Relaxed structures from a DFT study of gaseous AsO2Br; name: bromodioxoarsenic

They can include metastable forms and fragments. An ion may have rearranged or come apart. Learned potentials proposed many of the starting structures.

The neutral form of AsO2Br (1 As, 1 Br and 2 O atoms, singlet), relaxed in ωB97X-D3(BJ):
4
pbc="F F F"
As -0.16 -0.017 -0.195
O -0.543 -1.524 -0.558
O -0.568 1.407 -0.792
Br 1.271 0.134 1.545

The cation of AsO2Br (1 As, 1 Br and 2 O atoms, charge +1, doublet), relaxed in ωB97X-D3(BJ):
4
pbc="F F F"
As -0.091 -0.163 -0.097
O -0.606 -1.56 -0.613
O -0.563 1.33 -0.81
Br 1.26 0.393 1.521

The anion of AsO2Br (1 As, 1 Br and 2 O atoms, charge -1, doublet), relaxed in ωB97X-D3(BJ):
4
pbc="F F F"
As -0.516 -0.008 0.002
O -0.42 -1.486 -0.713
O -0.454 1.371 -0.893
Br 1.39 0.122 1.605
